Relaxed structures: Fm-3m ZrO2(110) on C2/m SrBi2O4(100)

3 cells of ZrO2(110) on 2 of SrBi2O4(100), with [1-1-2] along [001]; the film is strained by −1.4% and −3.0% in the plane and +1.9% along its normal. The learned potential PET-MAD placed the film on the substrate, for up to three pairs of terminations. DFT then relaxed up to 6 Å on each side of the interface, with the rest of the substrate held and the rest of the film rigid, and the same atoms of each slab alone.

The interface (16 Bi, 98 O, 8 Sr and 33 Zr atoms), relaxed in r2SCAN+rVV10:
155
Lattice="0 6.0357 0 -8.6748 0 0 0 0 50.4" pbc="T T F"
Bi -6.505 3.102 6.644
Bi -2.168 3.102 6.644
O -8.671 3.734 6.942
O -4.334 3.734 6.942
O -6.504 5.21 6.989
O -2.167 5.21 6.989
Bi -4.338 5.894 7.07
Bi -0.001 5.894 7.07
O -6.504 2.382 8.539
O -2.166 2.382 8.539
O -4.337 5.843 9.083
O 0.001 5.843 9.083
Sr -8.674 3.428 9.703
Sr -4.336 3.428 9.703
Sr -6.505 0.557 10.225
Sr -2.167 0.557 10.225
O -6.506 4.189 10.853
O -2.169 4.189 10.853
O -4.337 1.597 11.393
O 0 1.597 11.393
Bi -6.506 4.112 12.867
Bi -2.169 4.112 12.867
O -6.506 0.244 13.02
O -2.169 0.244 13.02
O -4.337 4.797 13.014
O 0 4.797 13.014
Bi -4.337 0.891 13.307
Bi 0 0.891 13.307
Bi -4.337 3.786 16.195
Bi 0 3.786 16.195
O -6.506 4.433 16.482
O -2.169 4.433 16.482
O -4.337 5.916 16.488
O 0 5.916 16.488
Bi -6.506 0.565 16.634
Bi -2.169 0.565 16.634
O -4.337 3.08 18.109
O 0 3.08 18.109
O -6.498 0.456 18.631
O -2.177 0.453 18.639
Sr -6.538 4.08 19.329
Sr -2.175 4.121 19.285
Sr -8.647 1.212 19.753
Sr -4.38 1.201 19.762
O -4.419 4.823 20.434
O -8.417 5.042 20.715
O -2.023 2.279 20.855
O -6.639 2.15 21.003
O -2.128 5.559 22.339
O -4.368 0.917 22.406
Bi -4.231 4.794 22.456
Bi -0.038 4.8 22.72
Bi -2.259 1.623 22.77
Bi -6.392 1.649 23.012
O -6.354 5.393 23.33
O -0.092 0.914 23.354
O -5.335 3.039 25.308
O -2.506 1.068 25.444
O -1.099 3.071 25.359
O -8.268 5.071 25.424
O -3.93 5.057 25.363
O -6.862 1.059 25.5
Zr -6.096 5.072 25.526
Zr -0.316 1.067 25.586
Zr -3.217 3.091 25.676
Zr -3.219 0.062 27.141
Zr -0.303 4.093 27.122
O -5.349 0.03 27.237
Zr -6.12 2.053 27.175
O -6.794 4.073 27.228
O -1.039 0.072 27.263
O -8.301 2.094 27.276
O -3.96 2.106 27.297
O -2.481 4.085 27.289
O -2.514 1.021 29.076
O -6.837 1.056 29.057
Zr -0.34 1.058 29.121
O -5.41 3.042 29.11
O -1.072 3.065 29.118
O -8.283 5.04 29.07
Zr -6.106 5.068 29.118
O -3.952 5.077 29.102
Zr -3.215 3.072 29.16
O -5.391 0.037 30.918
Zr -3.22 0.052 30.919
O -1.049 0.066 30.918
O -8.282 2.049 30.918
Zr -6.112 2.064 30.919
O -3.94 2.077 30.918
O -6.832 4.089 30.918
O -2.499 4.061 30.918
Zr -0.329 4.076 30.919
O -2.499 1.043 32.748
O -6.832 1.071 32.748
Zr -0.329 1.058 32.749
O -5.391 3.055 32.748
Zr -3.22 3.07 32.749
O -1.049 3.083 32.748
O -8.282 5.067 32.748
Zr -6.112 5.082 32.749
O -3.94 5.095 32.748
O -5.391 0.037 34.578
Zr -3.22 0.052 34.579
O -1.049 0.066 34.578
O -8.282 2.049 34.578
Zr -6.112 2.064 34.579
O -3.94 2.077 34.578
O -6.832 4.089 34.578
O -2.499 4.061 34.578
Zr -0.329 4.076 34.579
O -2.499 1.043 36.408
O -6.832 1.071 36.408
Zr -0.329 1.058 36.408
O -5.391 3.055 36.408
Zr -3.22 3.07 36.408
O -1.049 3.083 36.408
O -8.282 5.067 36.408
Zr -6.112 5.082 36.408
O -3.94 5.095 36.408
O -5.391 0.037 38.237
Zr -3.22 0.052 38.238
O -1.049 0.066 38.238
O -8.282 2.049 38.237
Zr -6.112 2.064 38.238
O -3.94 2.077 38.238
O -6.832 4.089 38.238
O -2.499 4.061 38.237
Zr -0.329 4.076 38.238
Zr -0.329 1.059 39.99
Zr -3.22 3.071 39.99
Zr -6.112 5.083 39.99
O -6.826 1.077 40.059
O -2.491 1.053 40.057
O -5.383 3.065 40.057
O -1.043 3.089 40.059
O -8.274 5.077 40.057
O -3.935 5.101 40.059
O -5.392 0.033 41.879
O -1.056 0.052 41.881
O -8.283 2.045 41.879
O -3.947 2.064 41.881
O -6.839 4.075 41.881
O -2.5 4.057 41.879
Zr -3.221 0.046 42.052
Zr -6.112 2.058 42.052
Zr -0.329 4.07 42.052
Zr -0.331 1.055 43.497
Zr -3.222 3.067 43.497
Zr -6.114 5.079 43.497
O -6.854 1.046 43.756
O -2.472 1.075 43.76
O -5.363 3.087 43.76
O -1.071 3.058 43.756
O -8.255 5.098 43.76
O -3.962 5.07 43.756

The strained slab of Fm-3m ZrO2(110) alone (66 O and 33 Zr atoms), relaxed in r2SCAN+rVV10:
99
Lattice="0 6.0357 0 -8.6748 0 0 0 0 32" pbc="T T F"
O -6.862 1.049 6.827
O -2.486 1.077 6.816
O -5.377 3.089 6.818
O -1.078 3.061 6.827
O -8.269 5.101 6.816
O -3.971 5.073 6.826
Zr -0.347 1.049 7.068
Zr -3.239 3.06 7.068
Zr -6.131 5.074 7.068
Zr -3.237 0.044 8.517
Zr -6.128 2.057 8.519
Zr -0.345 4.068 8.518
O -5.412 0.025 8.69
O -1.078 0.043 8.688
O -8.303 2.037 8.69
O -3.969 2.054 8.688
O -2.52 4.049 8.689
O -6.862 4.067 8.687
O -6.812 1.119 10.509
O -2.478 1.089 10.521
O -5.371 3.1 10.52
O -1.029 3.131 10.508
O -8.262 5.112 10.521
O -3.921 5.143 10.509
Zr -0.332 1.074 10.576
Zr -3.223 3.086 10.576
Zr -6.115 5.098 10.576
O -5.395 0.048 12.342
Zr -3.225 0.063 12.343
O -1.053 0.077 12.343
O -8.287 2.06 12.342
Zr -6.117 2.075 12.343
O -3.945 2.089 12.343
O -6.837 4.101 12.343
O -2.504 4.072 12.342
Zr -0.333 4.087 12.343
O -6.837 1.083 14.172
O -2.504 1.054 14.172
Zr -0.333 1.069 14.173
O -5.395 3.066 14.172
Zr -3.225 3.081 14.173
O -1.053 3.095 14.172
O -8.287 5.078 14.172
Zr -6.117 5.093 14.173
O -3.945 5.107 14.172
O -5.395 0.048 16.002
Zr -3.225 0.063 16.003
O -1.053 0.077 16.002
O -8.287 2.06 16.002
Zr -6.117 2.075 16.003
O -3.945 2.089 16.002
O -6.837 4.101 16.002
O -2.504 4.072 16.002
Zr -0.333 4.087 16.003
O -6.837 1.083 17.832
O -2.504 1.054 17.832
Zr -0.333 1.069 17.833
O -5.395 3.066 17.832
Zr -3.225 3.081 17.833
O -1.053 3.095 17.832
O -8.287 5.078 17.832
Zr -6.117 5.093 17.833
O -3.945 5.107 17.832
O -5.395 0.048 19.662
Zr -3.225 0.063 19.663
O -1.053 0.077 19.662
O -8.287 2.06 19.662
Zr -6.117 2.075 19.663
O -3.945 2.089 19.662
O -6.837 4.101 19.662
O -2.504 4.072 19.662
Zr -0.333 4.087 19.663
Zr -0.333 1.071 21.415
Zr -3.225 3.083 21.415
Zr -6.116 5.095 21.415
O -6.831 1.089 21.483
O -2.495 1.065 21.482
O -5.387 3.077 21.482
O -1.048 3.101 21.483
O -8.279 5.089 21.482
O -3.939 5.113 21.483
O -5.396 0.045 23.303
O -1.06 0.063 23.305
O -8.288 2.057 23.303
O -3.952 2.075 23.305
O -6.844 4.087 23.305
O -2.505 4.069 23.303
Zr -3.225 0.058 23.476
Zr -6.117 2.07 23.476
Zr -0.334 4.082 23.476
Zr -0.335 1.066 24.922
Zr -3.227 3.078 24.922
Zr -6.119 5.09 24.922
O -6.859 1.057 25.18
O -2.476 1.086 25.185
O -5.368 3.098 25.185
O -1.075 3.069 25.18
O -8.26 5.11 25.185
O -3.967 5.081 25.18
